Relaxed structures from a DFT study of Mo substituting for Si at the (112)[1-10] symmetric tilt grain boundary in C11b MoSi2

They can include metastable forms and reference structures, such as a clean host or a free molecule. Learned potentials proposed many of the starting structures, and made any amorphous part.

A slab (Mo57Si111), relaxed in r2SCAN with the first 20 atoms held:
168
Lattice="9.056 0 0 4.528 9.0347 0 0 0 40.27" pbc="T T F"
Si 5.659 2.78 17.809
Si 10.187 2.78 17.809
Si 5.659 7.297 17.809
Si 10.187 7.297 17.809
Si 3.395 4.061 18.023
Si 7.923 4.061 18.023
Si 7.923 8.578 18.023
Si 12.451 8.578 18.023
Mo 1.131 0.563 19.155
Mo 5.659 0.563 19.155
Mo 5.659 5.081 19.155
Mo 10.187 5.081 19.155
Si 3.395 4.065 20.284
Si 7.923 4.065 20.284
Si 7.923 8.582 20.284
Si 12.451 8.582 20.284
Si 5.659 2.782 20.499
Si 10.187 2.782 20.499
Si 5.659 7.3 20.499
Si 10.187 7.3 20.499
Si 3.394 2.139 6.498
Si 7.922 2.139 6.498
Si 3.394 6.657 6.498
Si 7.922 6.657 6.498
Mo 5.659 2.81 7.292
Mo 10.186 2.81 7.292
Mo 5.659 7.327 7.292
Mo 10.187 7.327 7.292
Si 3.395 3.994 7.931
Si 7.923 3.994 7.931
Si 7.923 8.511 7.931
Si 12.451 8.511 7.931
Si 1.131 0.598 8.425
Si 5.659 0.598 8.425
Si 5.659 5.115 8.425
Si 10.187 5.115 8.425
Mo 3.395 1.732 9.191
Mo 7.923 1.732 9.191
Mo 3.395 6.25 9.191
Mo 7.923 6.25 9.191
Si 5.659 2.846 9.805
Si 10.187 2.846 9.805
Si 5.659 7.364 9.805
Si 10.187 7.364 9.805
Si 3.395 3.994 10.47
Si 7.923 3.994 10.47
Si 7.923 8.511 10.47
Si 12.451 8.511 10.47
Mo 1.131 0.602 11.131
Mo 5.659 0.602 11.131
Mo 5.659 5.119 11.131
Mo 10.187 5.119 11.131
Si 3.395 1.725 11.763
Si 7.923 1.725 11.763
Si 3.395 6.243 11.763
Si 7.923 6.243 11.763
Si 5.659 2.868 12.448
Si 10.187 2.868 12.448
Si 5.659 7.386 12.448
Si 10.187 7.386 12.448
Mo 3.395 3.997 13.074
Mo 7.923 3.997 13.074
Mo 7.923 8.515 13.074
Mo 12.451 8.515 13.074
Si 1.131 0.598 13.729
Si 5.659 0.598 13.729
Si 5.659 5.115 13.729
Si 10.187 5.115 13.729
Si 3.395 1.743 14.412
Si 7.923 1.743 14.412
Si 3.395 6.261 14.412
Si 7.923 6.261 14.412
Mo 5.659 2.867 15.064
Mo 10.187 2.867 15.064
Mo 5.659 7.384 15.064
Mo 10.187 7.384 15.064
Si 3.395 4.002 15.598
Si 7.923 4.002 15.598
Si 7.923 8.519 15.598
Si 12.451 8.519 15.598
Si 1.131 0.605 16.402
Si 5.659 0.605 16.402
Si 5.659 5.122 16.402
Si 10.187 5.122 16.401
Mo 3.395 1.739 16.956
Mo 7.923 1.739 16.956
Mo 3.395 6.256 16.955
Mo 7.923 6.256 16.955
Mo 3.395 1.741 21.356
Mo 7.923 1.741 21.356
Mo 3.395 6.259 21.356
Mo 7.923 6.259 21.356
Si 1.131 0.606 21.904
Si 5.659 0.607 21.902
Si 5.659 5.125 21.904
Si 10.187 5.124 21.902
Si 3.395 4.004 22.709
Si 7.922 4.004 22.709
Si 7.922 8.521 22.71
Si 12.451 8.521 22.71
Mo 5.659 2.869 23.247
Mo 10.187 2.869 23.246
Mo 5.659 7.387 23.248
Mo 10.187 7.386 23.247
Si 3.394 1.748 23.895
Si 7.923 1.748 23.895
Si 3.395 6.265 23.896
Si 7.923 6.265 23.896
Si 1.131 0.601 24.578
Si 5.659 0.6 24.573
Si 5.659 5.119 24.576
Si 10.187 5.118 24.57
Mo 3.395 4.003 25.24
Mo 7.922 4.003 25.24
Mo 7.923 8.519 25.241
Mo 12.45 8.519 25.241
Si 5.658 2.881 25.861
Si 10.186 2.879 25.857
Si 5.658 7.396 25.863
Si 10.186 7.397 25.86
Si 3.394 1.729 26.535
Si 7.923 1.729 26.535
Si 3.398 6.25 26.545
Si 7.919 6.25 26.545
Mo 1.131 0.612 27.18
Mo 5.658 0.613 27.181
Mo 5.658 5.131 27.185
Mo 10.186 5.127 27.18
Si 3.398 4.007 27.835
Si 7.919 4.007 27.835
Si 7.917 8.524 27.842
Si 12.456 8.524 27.842
Si 10.186 2.84 28.477
Si 5.658 2.861 28.508
Si 5.658 7.377 28.514
Si 10.186 7.374 28.502
Mo 3.386 1.738 29.133
Mo 7.931 1.738 29.133
Mo 3.395 6.246 29.142
Mo 7.922 6.246 29.142
Si 5.658 0.605 29.792
Si 5.658 5.143 29.835
Si 10.186 5.132 29.773
Si 1.131 0.607 29.882
Si 3.418 3.987 30.464
Si 7.899 3.987 30.464
Si 7.911 8.486 30.462
Si 12.462 8.486 30.462
Mo 5.658 2.849 31.085
Mo 10.186 2.84 31.088
Mo 5.658 7.408 31.1
Mo 10.186 7.362 31.078
Si 3.406 1.681 31.758
Si 7.909 1.681 31.757
Si 3.377 6.236 31.866
Si 7.941 6.235 31.865
Si 5.658 0.598 32.336
Si 10.186 5.123 32.333
Si 5.658 5.195 32.462
Mo 1.129 0.987 32.881
Mo 3.376 3.911 32.953
Mo 7.941 3.909 32.954
Mo 7.918 8.479 32.95
Mo 12.455 8.479 32.95
Si 5.658 7.58 33.683
Si 5.658 3.261 33.762
Si 10.186 7.832 33.812
Si 10.187 3.351 33.892
